Relaxed structures from a DFT study of SiCl3CH3 adsorbed on Ni-terminated δ-Ni2Si(100) (axes b < a < c)

They can include metastable forms and reference structures, such as a clean host or a free molecule. Learned potentials proposed many of the starting structures, and made any amorphous part.

A slab (CCl3H3Ni48Si25), relaxed in rev-vdW-DF2 with the first 32 atoms held:
80
Lattice="10.2355 0 0 -0.551 10.2207 0 0 0 25" pbc="T T F"
Ni 0.311 1.679 6
Ni 7.85 4.234 6
Ni 5.154 6.789 6
Ni 2.457 9.344 6
Ni 4.737 0.949 6.646
Ni 2.041 3.504 6.646
Ni 9.58 6.059 6.646
Ni 6.883 8.614 6.646
Si 9.008 0.055 6.872
Si 6.311 2.61 6.872
Si 3.615 5.165 6.872
Si 0.918 7.72 6.872
Si 2.542 1.332 7.232
Si -0.155 3.887 7.232
Si 7.384 6.443 7.232
Si 4.687 8.998 7.232
Ni 8.507 2.226 7.459
Ni 5.81 4.782 7.459
Ni 3.114 7.337 7.459
Ni 0.417 9.892 7.459
Ni 6.777 0.401 8.104
Ni 4.081 2.956 8.104
Ni 1.384 5.511 8.104
Ni 8.923 8.067 8.104
Ni 0.762 2.154 8.508
Ni 8.3 4.709 8.508
Ni 5.604 7.264 8.508
Ni 2.907 9.819 8.508
Ni 9.268 0.329 9.154
Ni 6.571 2.884 9.154
Ni 3.874 5.439 9.154
Ni 1.178 7.994 9.154
Si 4.992 1.228 9.338
Si 2.3 3.778 9.347
Si 9.845 6.329 9.338
Si 7.142 8.888 9.307
Si 8.729 2.463 9.786
Si 6.036 5.018 9.79
Si 3.337 7.575 9.79
Si 0.641 10.126 9.786
Ni 2.774 1.58 9.928
Ni 0.08 4.132 9.928
Ni 7.621 6.689 9.9
Ni 4.92 9.247 9.9
Ni 4.497 3.401 10.537
Ni 1.805 5.951 10.537
Ni 7.173 0.841 10.58
Ni 9.341 8.486 10.58
Ni 0.355 1.725 11.039
Ni 7.894 4.28 11.04
Ni 2.501 9.391 11.04
Ni 5.182 6.82 11.051
Ni 6.855 8.585 11.525
Ni 4.723 0.927 11.571
Ni 2.025 3.488 11.578
Ni 9.559 6.044 11.571
Si 8.399 10.214 12.13
Ni 8.487 2.212 12.209
Ni 5.79 4.744 12.223
Si 7.369 6.427 12.209
Ni 3.076 7.315 12.223
Si 4.672 8.983 12.209
Ni 0.404 9.872 12.209
Si 2.534 1.322 12.259
Si 6.244 2.527 12.274
Si -0.165 3.879 12.259
Si 3.554 5.101 12.293
Si 0.838 7.649 12.275
Ni 4.047 2.921 12.9
Ni 1.35 5.476 12.9
Ni 6.769 0.337 12.963
Ni 8.858 8.055 12.964
H 5.569 7.235 14.46
Cl 6.913 0.303 15.288
Cl 8.81 8.196 15.289
C 5.663 7.339 15.551
H 5.979 6.373 15.973
H 4.681 7.61 15.967
Si 6.892 8.63 16.004
Cl 7.087 8.837 18.033

A slab (CCl3H3Ni48Si25), relaxed in rev-vdW-DF2 with the first 32 atoms held:
80
Lattice="10.2355 0 0 -0.551 10.2207 0 0 0 25" pbc="T T F"
Ni 0.311 1.679 6
Ni 7.85 4.234 6
Ni 5.154 6.789 6
Ni 2.457 9.344 6
Ni 4.737 0.949 6.646
Ni 2.041 3.504 6.646
Ni 9.58 6.059 6.646
Ni 6.883 8.614 6.646
Si 9.008 0.055 6.872
Si 6.311 2.61 6.872
Si 3.615 5.165 6.872
Si 0.918 7.72 6.872
Si 2.542 1.332 7.232
Si -0.155 3.887 7.232
Si 7.384 6.443 7.232
Si 4.687 8.998 7.232
Ni 8.507 2.226 7.459
Ni 5.81 4.782 7.459
Ni 3.114 7.337 7.459
Ni 0.417 9.892 7.459
Ni 6.777 0.401 8.104
Ni 4.081 2.956 8.104
Ni 1.384 5.511 8.104
Ni 8.923 8.067 8.104
Ni 0.762 2.154 8.508
Ni 8.3 4.709 8.508
Ni 5.604 7.264 8.508
Ni 2.907 9.819 8.508
Ni 9.268 0.329 9.154
Ni 6.571 2.884 9.154
Ni 3.874 5.439 9.154
Ni 1.178 7.994 9.154
Si 5.003 1.217 9.34
Si 2.299 3.776 9.302
Si 9.834 6.338 9.34
Si 7.142 8.888 9.35
Si 8.732 2.463 9.79
Si 6.038 5.017 9.781
Si 3.336 7.577 9.781
Si 0.642 10.129 9.79
Ni 2.778 1.578 9.902
Ni 0.078 4.137 9.902
Ni 7.617 6.69 9.932
Ni 4.922 9.244 9.932
Ni 7.2 0.841 10.538
Ni 9.34 8.513 10.538
Ni 4.5 3.373 10.576
Ni 1.777 5.952 10.576
Ni 7.901 4.278 11.038
Ni 5.197 6.835 11.036
Ni 2.498 9.398 11.038
Ni 0.343 1.712 11.054
Ni 2.014 3.475 11.519
Ni 4.713 0.936 11.576
Ni 9.568 6.035 11.576
Ni 6.867 8.597 11.582
Si 3.56 5.108 12.1
Si 2.524 1.325 12.217
Ni 8.474 2.204 12.227
Si -0.161 3.87 12.217
Ni 5.803 4.76 12.195
Ni 3.092 7.328 12.195
Ni 0.397 9.858 12.227
Si 6.235 2.539 12.269
Si 7.378 6.43 12.263
Si 0.851 7.641 12.269
Si 4.676 8.991 12.263
Si 8.394 10.209 12.29
Ni 6.742 0.367 12.901
Ni 8.891 8.03 12.901
Ni 4.024 2.955 12.959
Ni 1.386 5.455 12.959
H 4.647 6.268 14.581
Cl 3.841 2.951 15.284
Cl 1.391 5.274 15.284
C 4.529 6.132 15.666
Si 3.29 4.823 16.039
H 5.499 5.845 16.1
H 4.197 7.081 16.113
Cl 3.036 4.554 18.055

A slab (CCl3H3Ni48Si25), relaxed in rev-vdW-DF2 with the first 32 atoms held:
80
Lattice="10.2355 0 0 -0.551 10.2207 0 0 0 25" pbc="T T F"
Ni 0.311 1.679 6
Ni 7.85 4.234 6
Ni 5.154 6.789 6
Ni 2.457 9.344 6
Ni 4.737 0.949 6.646
Ni 2.041 3.504 6.646
Ni 9.58 6.059 6.646
Ni 6.883 8.614 6.646
Si 9.008 0.055 6.872
Si 6.311 2.61 6.872
Si 3.615 5.165 6.872
Si 0.918 7.72 6.872
Si 2.542 1.332 7.232
Si -0.155 3.887 7.232
Si 7.384 6.443 7.232
Si 4.687 8.998 7.232
Ni 8.507 2.226 7.459
Ni 5.81 4.782 7.459
Ni 3.114 7.337 7.459
Ni 0.417 9.892 7.459
Ni 6.777 0.401 8.104
Ni 4.081 2.956 8.104
Ni 1.384 5.511 8.104
Ni 8.923 8.067 8.104
Ni 0.762 2.154 8.508
Ni 8.3 4.709 8.508
Ni 5.604 7.264 8.508
Ni 2.907 9.819 8.508
Ni 9.268 0.329 9.154
Ni 6.571 2.884 9.154
Ni 3.874 5.439 9.154
Ni 1.178 7.994 9.154
Si 5 1.22 9.324
Si 2.297 3.782 9.333
Si 9.838 6.335 9.346
Si 7.145 8.886 9.347
Si 8.735 2.465 9.787
Si 6.031 5.015 9.79
Si 3.339 7.574 9.787
Si 0.641 10.129 9.791
Ni 2.776 1.58 9.902
Ni 0.078 4.136 9.925
Ni 7.615 6.687 9.929
Ni 4.923 9.243 9.919
Ni 7.201 0.837 10.537
Ni 1.797 5.956 10.536
Ni 9.34 8.507 10.538
Ni 4.483 3.388 10.587
Ni 0.35 1.72 11.047
Ni 7.891 4.273 11.042
Ni 5.191 6.833 11.042
Ni 2.492 9.379 11.048
Ni 4.711 0.926 11.549
Ni 2.02 3.476 11.561
Ni 9.558 6.037 11.576
Ni 6.862 8.591 11.578
Si 2.53 1.314 12.216
Ni 8.48 2.195 12.217
Si 6.242 2.543 12.205
Ni 5.789 4.764 12.21
Si 3.546 5.085 12.244
Ni 3.086 7.302 12.22
Si 4.664 8.982 12.244
Ni 0.386 9.863 12.218
Si -0.17 3.867 12.254
Si 7.371 6.428 12.261
Si 0.85 7.649 12.287
Si 8.386 10.199 12.292
Ni 6.73 0.368 12.888
Ni 1.347 5.467 12.892
Ni 8.887 8.025 12.906
Ni 4.051 2.907 12.977
H 6.428 0.821 14.854
Cl 3.944 3.013 15.301
Cl 2.642 9.967 15.478
C 6.213 0.802 15.95
Si 4.43 1.186 16.227
H 5.909 10.024 16.338
H 6.855 1.556 16.427
Cl 4.019 1.471 18.215

A slab (CCl3H3Ni48Si25), relaxed in rev-vdW-DF2 with the first 32 atoms held:
80
Lattice="10.2355 0 0 -0.551 10.2207 0 0 0 25" pbc="T T F"
Ni 0.311 1.679 6
Ni 7.85 4.234 6
Ni 5.154 6.789 6
Ni 2.457 9.344 6
Ni 4.737 0.949 6.646
Ni 2.041 3.504 6.646
Ni 9.58 6.059 6.646
Ni 6.883 8.614 6.646
Si 9.008 0.055 6.872
Si 6.311 2.61 6.872
Si 3.615 5.165 6.872
Si 0.918 7.72 6.872
Si 2.542 1.332 7.232
Si -0.155 3.887 7.232
Si 7.384 6.443 7.232
Si 4.687 8.998 7.232
Ni 8.507 2.226 7.459
Ni 5.81 4.782 7.459
Ni 3.114 7.337 7.459
Ni 0.417 9.892 7.459
Ni 6.777 0.401 8.104
Ni 4.081 2.956 8.104
Ni 1.384 5.511 8.104
Ni 8.923 8.067 8.104
Ni 0.762 2.154 8.508
Ni 8.3 4.709 8.508
Ni 5.604 7.264 8.508
Ni 2.907 9.819 8.508
Ni 9.268 0.329 9.154
Ni 6.571 2.884 9.154
Ni 3.874 5.439 9.154
Ni 1.178 7.994 9.154
Si 4.999 1.221 9.347
Si 2.305 3.775 9.326
Si 9.836 6.338 9.333
Si 7.141 8.89 9.346
Si 8.731 2.463 9.791
Si 6.036 5.02 9.788
Si 3.333 7.569 9.792
Si 0.643 10.13 9.787
Ni 2.778 1.577 9.922
Ni 0.081 4.136 9.898
Ni 7.616 6.691 9.924
Ni 4.918 9.242 9.927
Ni 7.193 0.84 10.538
Ni 4.504 3.392 10.536
Ni 9.336 8.512 10.534
Ni 1.787 5.939 10.59
Ni 0.35 1.715 11.046
Ni 7.885 4.274 11.046
Ni 5.192 6.829 11.043
Ni 2.495 9.387 11.042
Ni 4.716 0.925 11.578
Ni 2.02 3.482 11.551
Ni 9.556 6.03 11.559
Ni 6.86 8.595 11.576
Ni 8.476 2.196 12.214
Si -0.162 3.865 12.205
Ni 5.779 4.751 12.219
Si 3.541 5.094 12.237
Ni 3.09 7.315 12.213
Si 0.848 7.64 12.241
Ni 0.389 9.857 12.218
Si 2.519 1.317 12.25
Si 6.241 2.536 12.297
Si 7.364 6.425 12.25
Si 4.672 8.982 12.259
Si 8.388 10.203 12.293
Ni 6.739 0.36 12.907
Ni 4.036 2.919 12.892
Ni 8.886 8.021 12.889
Ni 1.342 5.465 12.985
H 8.384 4.509 14.624
Cl 1.417 5.524 15.306
Cl 0.557 2.292 15.543
C 8.547 4.619 15.707
H 8.337 5.658 15.999
H 7.853 3.948 16.235
Si 0.042 4.171 16.16
Cl 0.358 4.329 18.179

A slab (CCl3H3Ni48Si25), relaxed in rev-vdW-DF2 with the first 32 atoms held:
80
Lattice="10.2355 0 0 -0.551 10.2207 0 0 0 25" pbc="T T F"
Ni 0.311 1.679 6
Ni 7.85 4.234 6
Ni 5.154 6.789 6
Ni 2.457 9.344 6
Ni 4.737 0.949 6.646
Ni 2.041 3.504 6.646
Ni 9.58 6.059 6.646
Ni 6.883 8.614 6.646
Si 9.008 0.055 6.872
Si 6.311 2.61 6.872
Si 3.615 5.165 6.872
Si 0.918 7.72 6.872
Si 2.542 1.332 7.232
Si -0.155 3.887 7.232
Si 7.384 6.443 7.232
Si 4.687 8.998 7.232
Ni 8.507 2.226 7.459
Ni 5.81 4.782 7.459
Ni 3.114 7.337 7.459
Ni 0.417 9.892 7.459
Ni 6.777 0.401 8.104
Ni 4.081 2.956 8.104
Ni 1.384 5.511 8.104
Ni 8.923 8.067 8.104
Ni 0.762 2.154 8.508
Ni 8.3 4.709 8.508
Ni 5.604 7.264 8.508
Ni 2.907 9.819 8.508
Ni 9.268 0.329 9.154
Ni 6.571 2.884 9.154
Ni 3.874 5.439 9.154
Ni 1.178 7.994 9.154
Si 5.003 1.218 9.339
Si 2.3 3.777 9.305
Si 9.834 6.338 9.339
Si 7.142 8.888 9.347
Si 8.731 2.464 9.789
Si 6.035 5.016 9.786
Si 3.336 7.574 9.786
Si 0.642 10.128 9.789
Ni 2.778 1.578 9.901
Ni 0.078 4.137 9.901
Ni 7.616 6.69 9.929
Ni 4.922 9.243 9.929
Ni 7.198 0.84 10.536
Ni 9.339 8.511 10.536
Ni 4.5 3.376 10.577
Ni 1.781 5.953 10.577
Ni 7.896 4.278 11.041
Ni 5.196 6.834 11.039
Ni 2.499 9.392 11.041
Ni 0.342 1.711 11.051
Ni 2.016 3.477 11.524
Ni 4.713 0.933 11.573
Ni 9.565 6.034 11.573
Ni 6.867 8.597 11.578
Si 3.559 5.106 12.132
Si 2.521 1.322 12.213
Ni 8.471 2.203 12.223
Si -0.164 3.866 12.213
Ni 5.799 4.76 12.208
Ni 3.093 7.324 12.209
Ni 0.396 9.855 12.223
Si 6.233 2.537 12.272
Si 7.376 6.431 12.26
Si 0.85 7.638 12.272
Si 4.677 8.989 12.26
Si 8.395 10.21 12.29
Ni 6.743 0.365 12.899
Ni 8.889 8.03 12.899
Ni 4.021 2.945 12.956
Ni 1.376 5.451 12.956
Cl 3.958 3.071 15.286
Cl 1.506 5.393 15.286
Cl 0.737 2.126 15.405
Si 2.065 3.528 16.038
C 2.176 3.645 17.881
H 2.906 4.415 18.166
H 2.493 2.678 18.297
H 1.195 3.909 18.298
